Relaxed structures from a DFT study of these cases:
- a single Co adatom on α-cristobalite SiO2(101) with 4.9 F per nm²
- a 2-atom Co cluster on α-cristobalite SiO2(101) with 4.9 F per nm²
- a 3-atom Co cluster on α-cristobalite SiO2(101) with 4.9 F per nm²
- a 4-atom Co cluster on α-cristobalite SiO2(101) with 4.9 F per nm²
- a 5-atom Co cluster on α-cristobalite SiO2(101) with 4.9 F per nm²
- a 6-atom Co cluster on α-cristobalite SiO2(101) with 4.9 F per nm²

They can include metastable forms and reference structures, such as a clean host or a free molecule. Learned potentials proposed many of the starting structures, and made any amorphous part.

A clean slab (F8H8O56Si32), relaxed in r2SCAN+rVV10 with the first 40 atoms held:
104
Lattice="12.8567 0 0 -2.0524 12.6918 0 0 0 26.7" pbc="T T F"
H 7.08 2.814 2
H 3.353 5.987 2
H -0.375 9.16 2
H 8.755 12.333 2
H 1.73 0.184 2.474
H 10.859 3.357 2.474
H 7.132 6.53 2.474
H 3.405 9.703 2.474
O 5.86 1.102 3.332
O 2.133 4.275 3.332
O 11.262 7.448 3.332
O 7.535 10.621 3.332
Si 6.589 2.542 3.355
Si 2.862 5.715 3.355
Si -0.866 8.888 3.355
Si 8.264 12.061 3.355
Si 2.254 0.295 3.843
O 9.267 0.518 3.774
Si 11.383 3.467 3.843
O 5.539 3.691 3.774
Si 7.656 6.64 3.843
O 1.812 6.864 3.774
Si 3.929 9.813 3.843
O 10.941 10.037 3.774
O 0 2.816 3.898
O 9.129 5.989 3.898
O 5.402 9.162 3.898
O 1.675 12.335 3.898
Si 5.232 0.017 4.345
O 2.383 1.84 4.29
Si 1.505 3.19 4.345
O 11.512 5.013 4.29
Si 10.634 6.363 4.345
O 7.785 8.186 4.29
Si 6.907 9.536 4.345
O 4.058 11.359 4.29
O 7.806 2.578 4.414
O 4.078 5.75 4.414
O 0.351 8.923 4.414
O 9.481 12.096 4.414
Si 9.104 1.719 4.845
Si 5.376 4.892 4.845
Si 1.649 8.065 4.845
Si 10.779 11.238 4.845
O 10.408 2.674 4.865
O 6.68 5.847 4.865
O 2.953 9.02 4.865
O -0.774 12.193 4.865
O 5.263 0.646 5.833
O 1.536 3.819 5.833
O 10.665 6.992 5.833
O 6.938 10.165 5.833
O 8.902 1.125 6.331
O 5.175 4.298 6.331
O 1.448 7.471 6.331
O 10.577 10.644 6.331
Si 4.71 0.372 7.323
O 0.24 2.11 7.318
Si 0.982 3.545 7.323
O 9.369 5.283 7.318
Si 10.112 6.718 7.323
O 5.642 8.456 7.318
Si 6.384 9.891 7.323
O 1.915 11.629 7.318
O 3.665 1.53 7.733
O -0.062 4.703 7.733
O 9.067 7.876 7.733
O 5.34 11.049 7.733
Si 9.513 1.278 7.821
Si 5.786 4.451 7.821
Si 2.058 7.624 7.821
Si -1.669 10.797 7.821
O 10.984 0.618 7.888
O 7.256 3.791 7.888
O 3.529 6.964 7.888
O -0.198 10.137 7.888
O 9.658 2.832 8.236
O 5.93 6.005 8.236
O 2.203 9.178 8.236
O -1.524 12.351 8.236
Si 12.491 0.993 8.308
Si 8.764 4.166 8.308
Si 5.037 7.339 8.308
Si 1.309 10.512 8.308
O 5.924 0.41 8.384
O 2.196 3.583 8.384
O 11.326 6.756 8.384
O 7.599 9.929 8.384
O 8.53 0.506 8.834
Si 3.502 2.735 8.796
O 4.803 3.679 8.834
Si -0.226 5.908 8.796
O 1.075 6.852 8.834
Si 8.904 9.081 8.796
O 10.205 10.025 8.834
Si 5.176 12.254 8.796
F 12.527 1.56 9.773
F 8.8 4.733 9.773
F 5.073 7.906 9.773
F 1.346 11.079 9.773
F 3.294 2.146 10.232
F -0.433 5.319 10.232
F 8.696 8.492 10.232
F 4.969 11.665 10.232

A slab (CoF8H8O56Si32, net moment 3 μB), relaxed in r2SCAN+rVV10 with the first 40 atoms held:
105
Lattice="12.8567 0 0 -2.0524 12.6918 0 0 0 26.7" pbc="T T F"
H 7.08 2.814 2
H 3.353 5.987 2
H -0.375 9.16 2
H 8.755 12.333 2
H 1.73 0.184 2.474
H 10.859 3.357 2.474
H 7.132 6.53 2.474
H 3.405 9.703 2.474
O 5.86 1.102 3.332
O 2.133 4.275 3.332
O 11.262 7.448 3.332
O 7.535 10.621 3.332
Si 6.589 2.542 3.355
Si 2.862 5.715 3.355
Si -0.866 8.888 3.355
Si 8.264 12.061 3.355
Si 2.254 0.294 3.843
O 9.267 0.518 3.774
Si 11.383 3.467 3.843
O 5.539 3.691 3.774
Si 7.656 6.64 3.843
O 1.812 6.864 3.774
Si 3.929 9.813 3.843
O 10.941 10.037 3.774
O 0 2.816 3.898
O 9.129 5.989 3.898
O 5.402 9.162 3.898
O 1.675 12.335 3.898
Si 5.232 0.017 4.345
O 2.383 1.84 4.29
Si 1.505 3.19 4.345
O 11.512 5.013 4.29
Si 10.634 6.363 4.345
O 7.785 8.186 4.29
Si 6.907 9.536 4.345
O 4.058 11.359 4.29
O 7.806 2.578 4.414
O 4.078 5.75 4.414
O 0.351 8.923 4.414
O 9.48 12.096 4.414
Si 9.104 1.719 4.845
Si 5.377 4.892 4.847
Si 1.646 8.064 4.845
Si 10.778 11.238 4.846
O 10.407 2.674 4.864
O 6.68 5.847 4.864
O 2.952 9.016 4.868
O -0.774 12.192 4.864
O 5.26 0.641 5.835
O 1.544 3.819 5.831
O 10.661 6.997 5.83
O 6.951 10.181 5.826
O 8.904 1.128 6.331
O 5.183 4.305 6.335
O 1.418 7.475 6.335
O 10.584 10.645 6.334
Si 4.698 0.374 7.325
O 0.219 2.111 7.296
Si 0.979 3.535 7.313
O 9.382 5.291 7.335
Si 10.114 6.73 7.322
O 5.666 8.454 7.275
Si 6.389 9.897 7.311
O 1.888 11.637 7.316
O 3.666 1.544 7.728
O -0.066 4.704 7.705
O 9.076 7.888 7.738
O 5.338 11.049 7.719
Si 9.503 1.282 7.825
Si 5.782 4.463 7.831
O 3.548 6.987 7.802
Si 2.076 7.635 7.802
Si -1.676 10.807 7.829
O 10.973 0.62 7.9
O 7.256 3.81 7.906
O -0.209 10.141 7.914
O 9.652 2.836 8.236
O 5.927 6.018 8.242
O 2.191 9.183 8.228
O -1.529 12.363 8.233
Si 12.482 1.002 8.305
Si 8.766 4.175 8.322
Si 5.044 7.358 8.28
Si 1.3 10.521 8.318
O 5.908 0.393 8.39
O 2.178 3.571 8.387
O 11.353 6.784 8.362
O 7.593 9.933 8.383
O 8.512 0.51 8.828
Si 3.496 2.741 8.803
O 4.792 3.69 8.832
Si -0.231 5.896 8.771
O 1.116 6.816 8.844
Si 8.897 9.091 8.803
O 10.191 10.043 8.839
Si 5.168 12.244 8.793
F 5.071 7.974 9.724
F 12.534 1.587 9.761
F 8.822 4.739 9.786
F 1.362 11.082 9.782
F 3.294 2.139 10.233
F -0.439 5.317 10.212
F 8.69 8.497 10.235
F 4.975 11.644 10.225
Co 2.266 6.566 10.809

A slab (CoF8H8O56Si32, net moment 3 μB), relaxed in r2SCAN+rVV10 with the first 40 atoms held:
105
Lattice="12.8567 0 0 -2.0524 12.6918 0 0 0 26.7" pbc="T T F"
H 7.08 2.814 2
H 3.353 5.987 2
H -0.375 9.16 2
H 8.755 12.333 2
H 1.73 0.184 2.474
H 10.859 3.357 2.474
H 7.132 6.53 2.474
H 3.405 9.703 2.474
O 5.86 1.102 3.332
O 2.133 4.275 3.332
O 11.262 7.448 3.332
O 7.535 10.621 3.332
Si 6.589 2.542 3.355
Si 2.862 5.715 3.355
Si -0.866 8.888 3.355
Si 8.264 12.061 3.355
Si 2.254 0.294 3.843
O 9.267 0.518 3.774
Si 11.383 3.467 3.843
O 5.539 3.691 3.774
Si 7.656 6.64 3.843
O 1.812 6.864 3.774
Si 3.929 9.813 3.843
O 10.941 10.037 3.774
O 0 2.816 3.898
O 9.129 5.989 3.898
O 5.402 9.162 3.898
O 1.675 12.335 3.898
Si 5.232 0.017 4.345
O 2.383 1.84 4.29
Si 1.505 3.19 4.345
O 11.512 5.013 4.29
Si 10.634 6.363 4.345
O 7.785 8.186 4.29
Si 6.907 9.536 4.345
O 4.058 11.359 4.29
O 7.806 2.578 4.414
O 4.078 5.75 4.414
O 0.351 8.923 4.414
O 9.48 12.096 4.414
Si 9.104 1.718 4.847
Si 5.374 4.891 4.847
Si 1.649 8.065 4.846
Si 10.778 11.238 4.846
O 10.408 2.673 4.865
O 6.68 5.843 4.868
O 2.953 9.019 4.866
O -0.774 12.193 4.865
O 5.271 0.649 5.831
O 1.532 3.824 5.83
O 10.677 7.008 5.826
O 6.937 10.166 5.833
O 8.906 1.128 6.334
O 5.155 4.301 6.338
O 1.45 7.47 6.332
O 10.578 10.644 6.331
Si 4.724 0.353 7.317
O 0.282 2.099 7.34
Si 0.999 3.545 7.325
O 9.424 5.258 7.281
Si 10.131 6.71 7.315
O 5.652 8.443 7.311
Si 6.39 9.882 7.325
O 1.925 11.613 7.3
O 3.671 1.509 7.726
O 9.068 7.846 7.739
O 5.344 11.031 7.75
Si 9.522 1.272 7.824
O 7.292 3.81 7.802
Si 5.818 4.454 7.805
O -0.048 4.689 7.755
Si 2.064 7.62 7.822
Si -1.665 10.784 7.821
O 10.999 0.624 7.875
O 3.535 6.959 7.883
O -0.191 10.129 7.878
O 5.928 5.998 8.246
O 2.209 9.173 8.241
O -1.521 12.336 8.248
Si 12.504 0.985 8.316
O 9.665 2.823 8.252
Si 8.79 4.168 8.285
Si 5.04 7.338 8.308
Si 1.315 10.506 8.3
O 5.933 0.395 8.379
O 2.245 3.606 8.357
O 11.345 6.759 8.376
O 7.61 9.911 8.38
O 8.549 0.482 8.831
Si 3.511 2.715 8.778
O 4.863 3.625 8.846
Si -0.216 5.906 8.806
O 1.089 6.843 8.838
Si 8.91 9.057 8.797
O 10.215 9.998 8.828
Si 5.186 12.244 8.809
F 8.818 4.788 9.727
F 12.533 1.549 9.782
F 5.074 7.91 9.77
F 1.35 11.091 9.758
F 3.295 2.153 10.224
F -0.432 5.329 10.245
F 8.702 8.477 10.235
F 4.973 11.662 10.245
Co 6.011 3.347 10.799

A slab (CoF8H8O56Si32, net moment 3 μB), relaxed in r2SCAN+rVV10 with the first 40 atoms held:
105
Lattice="12.8567 0 0 -2.0524 12.6918 0 0 0 26.7" pbc="T T F"
H 7.08 2.814 2
H 3.353 5.987 2
H -0.375 9.16 2
H 8.755 12.333 2
H 1.73 0.184 2.474
H 10.859 3.357 2.474
H 7.132 6.53 2.474
H 3.405 9.703 2.474
O 5.86 1.102 3.332
O 2.133 4.275 3.332
O 11.262 7.448 3.332
O 7.535 10.621 3.332
Si 6.589 2.542 3.355
Si 2.862 5.715 3.355
Si -0.866 8.888 3.355
Si 8.264 12.061 3.355
Si 2.254 0.294 3.843
O 9.267 0.518 3.774
Si 11.383 3.467 3.843
O 5.539 3.691 3.774
Si 7.656 6.64 3.843
O 1.812 6.864 3.774
Si 3.929 9.813 3.843
O 10.941 10.037 3.774
O 0 2.816 3.898
O 9.129 5.989 3.898
O 5.402 9.162 3.898
O 1.675 12.335 3.898
Si 5.232 0.017 4.345
O 2.383 1.84 4.29
Si 1.505 3.19 4.345
O 11.512 5.013 4.29
Si 10.634 6.363 4.345
O 7.785 8.186 4.29
Si 6.907 9.536 4.345
O 4.058 11.359 4.29
O 7.806 2.578 4.414
O 4.078 5.75 4.414
O 0.351 8.923 4.414
O 9.48 12.096 4.414
Si 9.104 1.719 4.847
Si 5.374 4.89 4.847
Si 1.649 8.065 4.846
Si 10.778 11.237 4.846
O 10.409 2.673 4.865
O 6.679 5.844 4.868
O 2.953 9.02 4.865
O -0.775 12.193 4.865
O 5.268 0.649 5.831
O 1.529 3.826 5.83
O 10.675 7.011 5.825
O 6.934 10.166 5.833
O 8.906 1.129 6.334
O 5.158 4.297 6.337
O 1.451 7.471 6.333
O 10.577 10.645 6.331
Si 4.724 0.36 7.321
O 0.282 2.102 7.34
Si 0.994 3.55 7.324
O 9.421 5.264 7.278
Si 10.129 6.715 7.314
O 5.645 8.455 7.319
Si 6.389 9.89 7.326
O 1.926 11.621 7.312
O 3.673 1.519 7.726
O 9.067 7.852 7.738
O 5.346 11.044 7.749
Si 9.525 1.277 7.823
O 7.294 3.807 7.808
Si 5.822 4.456 7.803
O -0.054 4.693 7.755
Si 2.065 7.622 7.823
Si -1.664 10.787 7.821
O 11.001 0.625 7.872
O 3.535 6.961 7.885
O -0.19 10.132 7.875
O 9.67 2.828 8.248
O 5.936 6.004 8.228
O 2.209 9.175 8.241
O -1.52 12.338 8.248
Si 12.505 0.986 8.316
Si 8.792 4.172 8.284
Si 5.041 7.339 8.31
Si 1.314 10.508 8.304
O 5.936 0.409 8.38
O 2.24 3.613 8.356
O 11.343 6.764 8.374
O 7.61 9.919 8.379
O 8.552 0.491 8.833
Si 3.506 2.723 8.777
O 4.855 3.642 8.846
Si -0.219 5.911 8.805
O 1.088 6.846 8.838
Si 8.909 9.064 8.796
O 10.216 10.002 8.828
Si 5.188 12.255 8.809
F 8.827 4.792 9.726
F 12.53 1.549 9.782
F 5.081 7.892 9.778
F 1.342 11.084 9.765
F 3.291 2.162 10.224
F -0.436 5.336 10.245
F 8.7 8.485 10.235
F 4.971 11.678 10.246
Co 5.896 3.594 10.83

A clean slab (F8H8O56Si32), relaxed in PBEsol with the first 40 atoms held:
104
Lattice="12.8567 0 0 -2.0524 12.6918 0 0 0 26.7" pbc="T T F"
H 7.08 2.814 2
H 3.353 5.987 2
H -0.375 9.16 2
H 8.755 12.333 2
H 1.73 0.184 2.474
H 10.859 3.357 2.474
H 7.132 6.53 2.474
H 3.405 9.703 2.474
O 5.86 1.102 3.332
O 2.133 4.275 3.332
O 11.262 7.448 3.332
O 7.535 10.621 3.332
Si 6.589 2.542 3.355
Si 2.862 5.715 3.355
Si -0.866 8.888 3.355
Si 8.264 12.061 3.355
Si 2.254 0.295 3.843
O 9.267 0.518 3.774
Si 11.383 3.467 3.843
O 5.539 3.691 3.774
Si 7.656 6.64 3.843
O 1.812 6.864 3.774
Si 3.929 9.813 3.843
O 10.941 10.037 3.774
O 0 2.816 3.898
O 9.129 5.989 3.898
O 5.402 9.162 3.898
O 1.675 12.335 3.898
Si 5.232 0.017 4.345
O 2.383 1.84 4.29
Si 1.505 3.19 4.345
O 11.512 5.013 4.29
Si 10.634 6.363 4.345
O 7.785 8.186 4.29
Si 6.907 9.536 4.345
O 4.058 11.359 4.29
O 7.806 2.578 4.414
O 4.078 5.75 4.414
O 0.351 8.923 4.414
O 9.481 12.096 4.414
Si 9.107 1.718 4.858
O 10.414 2.675 4.882
Si 5.379 4.891 4.858
O 6.687 5.848 4.882
Si 1.652 8.064 4.858
O 2.959 9.021 4.882
Si 10.782 11.237 4.858
O -0.768 12.194 4.882
O 5.262 0.64 5.845
O 1.535 3.813 5.845
O 10.664 6.986 5.845
O 6.937 10.159 5.845
O 8.904 1.13 6.354
O 5.177 4.303 6.354
O 1.45 7.476 6.354
O 10.579 10.649 6.354
Si 4.715 0.382 7.348
Si 0.988 3.554 7.348
Si 10.117 6.727 7.348
Si 6.39 9.9 7.348
O 0.238 2.119 7.37
O 9.367 5.292 7.37
O 5.64 8.465 7.37
O 1.913 11.638 7.37
O 3.667 1.549 7.75
O -0.06 4.722 7.75
O 9.07 7.895 7.75
O 5.342 11.068 7.75
O 10.988 0.608 7.923
Si 9.52 1.287 7.851
O 7.261 3.781 7.923
Si 5.792 4.46 7.851
O 3.534 6.954 7.923
Si 2.065 7.633 7.851
O -0.194 10.127 7.923
Si -1.662 10.806 7.851
O 9.68 2.842 8.279
O 5.953 6.015 8.279
O 2.225 9.188 8.279
O -1.502 12.361 8.279
O 5.932 0.439 8.416
Si 12.493 0.997 8.364
O 2.205 3.612 8.416
Si 8.766 4.17 8.364
O 11.334 6.785 8.416
Si 5.039 7.343 8.364
O 7.607 9.958 8.416
Si 1.311 10.515 8.364
Si 3.506 2.747 8.831
Si -0.221 5.92 8.831
Si 8.909 9.093 8.831
Si 5.181 12.266 8.831
O 8.539 0.522 8.883
O 4.812 3.695 8.883
O 1.084 6.868 8.883
O 10.214 10.041 8.883
F 12.518 1.545 9.845
F 8.791 4.718 9.845
F 5.064 7.891 9.845
F 1.336 11.064 9.845
F 3.29 2.154 10.273
F -0.437 5.327 10.273
F 8.693 8.5 10.273
F 4.965 11.673 10.273

A slab (CoF8H8O56Si32, net moment 3 μB), relaxed in PBEsol with the first 40 atoms held:
105
Lattice="12.8567 0 0 -2.0524 12.6918 0 0 0 26.7" pbc="T T F"
H 7.08 2.814 2
H 3.353 5.987 2
H -0.375 9.16 2
H 8.755 12.333 2
H 1.73 0.184 2.474
H 10.859 3.357 2.474
H 7.132 6.53 2.474
H 3.405 9.703 2.474
O 5.86 1.102 3.332
O 2.133 4.275 3.332
O 11.262 7.448 3.332
O 7.535 10.621 3.332
Si 6.589 2.542 3.355
Si 2.862 5.715 3.355
Si -0.866 8.888 3.355
Si 8.264 12.061 3.355
Si 2.254 0.294 3.843
O 9.267 0.518 3.774
Si 11.383 3.467 3.843
O 5.539 3.691 3.774
Si 7.656 6.64 3.843
O 1.812 6.864 3.774
Si 3.929 9.813 3.843
O 10.941 10.037 3.774
O 0 2.816 3.898
O 9.129 5.989 3.898
O 5.402 9.162 3.898
O 1.675 12.335 3.898
Si 5.232 0.017 4.345
O 2.383 1.84 4.29
Si 1.505 3.19 4.345
O 11.512 5.013 4.29
Si 10.634 6.363 4.345
O 7.785 8.186 4.29
Si 6.907 9.536 4.345
O 4.058 11.359 4.29
O 7.806 2.578 4.414
O 4.078 5.75 4.414
O 0.351 8.923 4.414
O 9.48 12.096 4.414
Si 9.107 1.718 4.859
O 10.415 2.675 4.882
Si 5.377 4.889 4.861
O 6.686 5.846 4.883
Si 1.652 8.064 4.858
O 2.959 9.022 4.882
Si 10.781 11.237 4.858
O -0.768 12.195 4.882
O 5.269 0.642 5.844
O 1.531 3.817 5.843
O 10.675 7.001 5.839
O 6.938 10.163 5.843
O 8.907 1.131 6.357
O 5.159 4.309 6.364
O 1.452 7.476 6.356
O 10.58 10.649 6.355
Si 4.732 0.366 7.346
O 9.427 5.271 7.343
Si 10.139 6.724 7.343
Si 6.4 9.897 7.348
O 0.277 2.11 7.392
Si 1.001 3.556 7.35
O 5.652 8.46 7.361
O 1.927 11.625 7.361
O 3.675 1.531 7.746
O 7.303 3.793 7.819
Si 5.832 4.465 7.838
O -0.05 4.711 7.771
O 9.074 7.87 7.759
Si -1.655 10.794 7.85
O 5.349 11.056 7.763
O 11.005 0.609 7.905
Si 9.531 1.279 7.852
O 3.545 6.95 7.912
Si 2.075 7.627 7.85
O -0.184 10.119 7.91
O 9.693 2.83 8.292
Si 8.792 4.167 8.341
O 5.962 6.015 8.276
O 2.234 9.181 8.283
O -1.495 12.346 8.289
O 5.946 0.432 8.412
Si 12.505 0.986 8.37
O 2.246 3.634 8.39
O 11.359 6.796 8.406
Si 5.046 7.344 8.359
O 7.622 9.948 8.409
Si 1.319 10.508 8.359
Si 3.51 2.729 8.814
Si -0.209 5.921 8.839
Si 8.917 9.077 8.832
Si 5.194 12.26 8.841
O 8.562 0.501 8.882
O 4.863 3.653 8.893
O 1.105 6.857 8.887
O 10.228 10.018 8.879
F 8.805 4.759 9.806
F 5.066 7.897 9.837
F 1.337 11.066 9.835
F 12.516 1.529 9.852
F 3.286 2.161 10.267
F -0.437 5.34 10.283
F 8.697 8.495 10.277
F 4.972 11.67 10.282
Co 6 3.582 10.795

A clean slab (F8H8O56Si32), relaxed in rev-vdW-DF2 with the first 40 atoms held:
104
Lattice="12.8567 0 0 -2.0524 12.6918 0 0 0 26.7" pbc="T T F"
H 7.08 2.814 2
H 3.353 5.987 2
H -0.375 9.16 2
H 8.755 12.333 2
H 1.73 0.184 2.474
H 10.859 3.357 2.474
H 7.132 6.53 2.474
H 3.405 9.703 2.474
O 5.86 1.102 3.332
O 2.133 4.275 3.332
O 11.262 7.448 3.332
O 7.535 10.621 3.332
Si 6.589 2.542 3.355
Si 2.862 5.715 3.355
Si -0.866 8.888 3.355
Si 8.264 12.061 3.355
Si 2.254 0.295 3.843
O 9.267 0.518 3.774
Si 11.383 3.467 3.843
O 5.539 3.691 3.774
Si 7.656 6.64 3.843
O 1.812 6.864 3.774
Si 3.929 9.813 3.843
O 10.941 10.037 3.774
O 0 2.816 3.898
O 9.129 5.989 3.898
O 5.402 9.162 3.898
O 1.675 12.335 3.898
Si 5.232 0.017 4.345
O 2.383 1.84 4.29
Si 1.505 3.19 4.345
O 11.512 5.013 4.29
Si 10.634 6.363 4.345
O 7.785 8.186 4.29
Si 6.907 9.536 4.345
O 4.058 11.359 4.29
O 7.806 2.578 4.414
O 4.078 5.75 4.414
O 0.351 8.923 4.414
O 9.481 12.096 4.414
Si 9.105 1.715 4.864
O 10.415 2.675 4.892
Si 5.378 4.888 4.864
O 6.688 5.848 4.892
Si 1.65 8.061 4.864
O 2.961 9.021 4.892
Si 10.78 11.234 4.864
O -0.766 12.193 4.892
O 5.263 0.653 5.844
O 1.536 3.826 5.844
O 10.665 6.999 5.844
O 6.938 10.172 5.844
O 8.893 1.113 6.357
O 5.166 4.285 6.357
O 1.438 7.458 6.357
O 10.568 10.631 6.357
Si 4.696 0.378 7.34
O 0.23 2.103 7.335
Si 0.968 3.551 7.34
O 9.359 5.276 7.335
Si 10.098 6.724 7.34
O 5.632 8.449 7.335
Si 6.371 9.897 7.34
O 1.904 11.622 7.335
O 3.633 1.538 7.744
O -0.094 4.711 7.744
O 9.036 7.884 7.744
O 5.308 11.057 7.744
O 10.986 0.578 7.921
Si 9.515 1.264 7.855
O 7.258 3.751 7.921
Si 5.788 4.437 7.855
O 3.531 6.924 7.921
Si 2.06 7.61 7.855
O -0.196 10.097 7.921
Si -1.667 10.783 7.855
Si 12.496 0.982 8.346
O 9.687 2.825 8.274
Si 8.769 4.155 8.346
O 5.96 5.998 8.274
Si 5.042 7.328 8.346
O 2.232 9.171 8.274
Si 1.314 10.501 8.346
O -1.495 12.344 8.274
O 5.905 0.434 8.423
O 2.177 3.607 8.423
O 11.307 6.78 8.423
O 7.58 9.953 8.423
Si 3.481 2.735 8.834
Si -0.247 5.908 8.834
Si 8.883 9.081 8.834
Si 5.155 12.254 8.834
O 8.524 0.502 8.885
O 4.796 3.675 8.885
O 1.069 6.848 8.885
O 10.198 10.021 8.885
F 12.529 1.557 9.823
F 8.801 4.73 9.823
F 5.074 7.903 9.823
F 1.347 11.076 9.823
F 3.263 2.128 10.276
F -0.464 5.301 10.276
F 8.665 8.474 10.276
F 4.938 11.647 10.276

A slab (CoF8H8O56Si32, net moment 3 μB), relaxed in rev-vdW-DF2 with the first 40 atoms held:
105
Lattice="12.8567 0 0 -2.0524 12.6918 0 0 0 26.7" pbc="T T F"
H 7.08 2.814 2
H 3.353 5.987 2
H -0.375 9.16 2
H 8.755 12.333 2
H 1.73 0.184 2.474
H 10.859 3.357 2.474
H 7.132 6.53 2.474
H 3.405 9.703 2.474
O 5.86 1.102 3.332
O 2.133 4.275 3.332
O 11.262 7.448 3.332
O 7.535 10.621 3.332
Si 6.589 2.542 3.355
Si 2.862 5.715 3.355
Si -0.866 8.888 3.355
Si 8.264 12.061 3.355
Si 2.254 0.294 3.843
O 9.267 0.518 3.774
Si 11.383 3.467 3.843
O 5.539 3.691 3.774
Si 7.656 6.64 3.843
O 1.812 6.864 3.774
Si 3.929 9.813 3.843
O 10.941 10.037 3.774
O 0 2.816 3.898
O 9.129 5.989 3.898
O 5.402 9.162 3.898
O 1.675 12.335 3.898
Si 5.232 0.017 4.345
O 2.383 1.84 4.29
Si 1.505 3.19 4.345
O 11.512 5.013 4.29
Si 10.634 6.363 4.345
O 7.785 8.186 4.29
Si 6.907 9.536 4.345
O 4.058 11.359 4.29
O 7.806 2.578 4.414
O 4.078 5.75 4.414
O 0.351 8.923 4.414
O 9.48 12.096 4.414
Si 9.105 1.715 4.865
O 10.416 2.674 4.892
Si 5.376 4.886 4.867
O 6.687 5.845 4.894
Si 1.65 8.061 4.865
O 2.961 9.021 4.892
Si 10.779 11.234 4.865
O -0.767 12.194 4.892
O 5.271 0.654 5.843
O 1.529 3.831 5.841
O 10.672 7.012 5.838
O 6.937 10.176 5.843
O 8.894 1.115 6.359
O 5.16 4.283 6.364
O 1.439 7.458 6.358
O 10.568 10.632 6.357
Si 4.71 0.373 7.338
Si 0.977 3.557 7.341
O 9.395 5.264 7.31
Si 10.111 6.724 7.334
O 5.637 8.451 7.333
Si 6.377 9.899 7.341
O 1.917 11.619 7.336
O 0.262 2.099 7.357
O 3.644 1.536 7.732
O 9.036 7.868 7.748
Si 5.814 4.442 7.85
O -0.089 4.705 7.759
O 5.315 11.056 7.753
O 10.998 0.581 7.906
Si 9.524 1.262 7.855
O 7.286 3.762 7.884
O 3.537 6.923 7.915
Si 2.066 7.608 7.855
O -0.188 10.095 7.911
Si -1.662 10.775 7.855
O 9.7 2.82 8.28
Si 8.794 4.159 8.333
O 5.965 6.002 8.266
Si 5.045 7.332 8.344
O 2.238 9.168 8.276
Si 1.32 10.499 8.345
O -1.491 12.334 8.283
O 5.917 0.438 8.422
Si 12.505 0.976 8.353
O 2.212 3.634 8.399
O 11.321 6.788 8.415
O 7.591 9.95 8.418
Si 3.484 2.729 8.817
Si -0.241 5.912 8.84
Si 8.888 9.07 8.834
Si 5.165 12.256 8.842
O 8.54 0.495 8.887
O 4.834 3.652 8.904
O 1.08 6.844 8.889
O 10.209 10.004 8.882
F 12.522 1.544 9.832
F 8.841 4.766 9.796
F 5.076 7.907 9.819
F 1.345 11.077 9.82
F 3.249 2.129 10.26
F -0.467 5.314 10.284
F 8.667 8.471 10.278
F 4.942 11.652 10.283
Co 5.892 3.698 11.115

A slab (Co2F8H8O56Si32, net moment 4 μB), relaxed in r2SCAN+rVV10 with the first 40 atoms held:
106
Lattice="12.8567 0 0 -2.0524 12.6918 0 0 0 26.7" pbc="T T F"
H 7.08 2.814 2
H 3.353 5.987 2
H -0.375 9.16 2
H 8.755 12.333 2
H 1.73 0.184 2.474
H 10.859 3.357 2.474
H 7.132 6.53 2.474
H 3.405 9.703 2.474
O 5.86 1.102 3.332
O 2.133 4.275 3.332
O 11.262 7.448 3.332
O 7.535 10.621 3.332
Si 6.589 2.542 3.355
Si 2.862 5.715 3.355
Si -0.866 8.888 3.355
Si 8.264 12.061 3.355
Si 2.254 0.294 3.843
O 9.267 0.518 3.774
Si 11.383 3.467 3.843
O 5.539 3.691 3.774
Si 7.656 6.64 3.843
O 1.812 6.864 3.774
Si 3.929 9.813 3.843
O 10.941 10.037 3.774
O 0 2.816 3.898
O 9.129 5.989 3.898
O 5.402 9.162 3.898
O 1.675 12.335 3.898
Si 5.232 0.017 4.345
O 2.383 1.84 4.29
Si 1.505 3.19 4.345
O 11.512 5.013 4.29
Si 10.634 6.363 4.345
O 7.785 8.186 4.29
Si 6.907 9.536 4.345
O 4.058 11.359 4.29
O 7.806 2.578 4.414
O 4.078 5.75 4.414
O 0.351 8.923 4.414
O 9.48 12.096 4.414
Si 9.101 1.717 4.847
Si 5.377 4.893 4.846
Si 1.649 8.065 4.846
Si 10.776 11.238 4.844
O 10.407 2.672 4.867
O 6.682 5.847 4.867
O 2.954 9.019 4.868
O -0.775 12.191 4.868
O 5.261 0.64 5.835
O 1.533 3.815 5.837
O 10.671 7.002 5.83
O 6.978 10.161 5.828
O 8.887 1.122 6.329
O 5.179 4.319 6.341
O 1.449 7.471 6.334
O 10.552 10.65 6.33
O 0.225 2.125 7.345
Si 0.978 3.555 7.328
O 9.379 5.306 7.329
Si 10.124 6.738 7.323
Si 6.426 9.965 7.328
Si 4.759 0.424 7.356
O 5.652 8.541 7.381
O 1.947 11.689 7.426
O 3.706 1.599 7.72
O -0.069 4.717 7.727
O 9.078 7.893 7.737
O 5.455 11.182 7.675
Si 9.488 1.285 7.816
Si 5.791 4.502 7.828
Si 2.059 7.642 7.822
O -0.176 10.168 7.803
Si -1.652 10.806 7.8
O 10.962 0.614 7.891
O 7.257 3.833 7.908
O 3.543 7.006 7.888
O 9.67 2.849 8.203
O 5.947 6.063 8.225
O 2.18 9.189 8.25
O -1.532 12.36 8.229
Si 12.47 0.992 8.308
Si 8.776 4.179 8.306
Si 5.044 7.392 8.32
Si 1.305 10.534 8.336
O 5.988 0.522 8.39
O 2.189 3.608 8.394
O 11.342 6.785 8.382
O 7.652 9.981 8.386
Si 3.517 2.785 8.793
Si -0.218 5.921 8.791
O 1.095 6.847 8.841
Si 8.936 9.104 8.795
O 10.258 10.019 8.844
O 8.499 0.569 8.869
O 4.794 3.763 8.855
Si 5.038 12.132 8.945
F 3.865 11.013 9.557
F 12.481 1.528 9.791
F 8.835 4.716 9.787
F 5.055 7.915 9.813
F 1.167 11.012 9.831
F 3.317 2.184 10.23
F -0.437 5.332 10.229
F 8.712 8.524 10.237
Co 6.418 12.423 10.676
Co 4.998 10.929 11.304
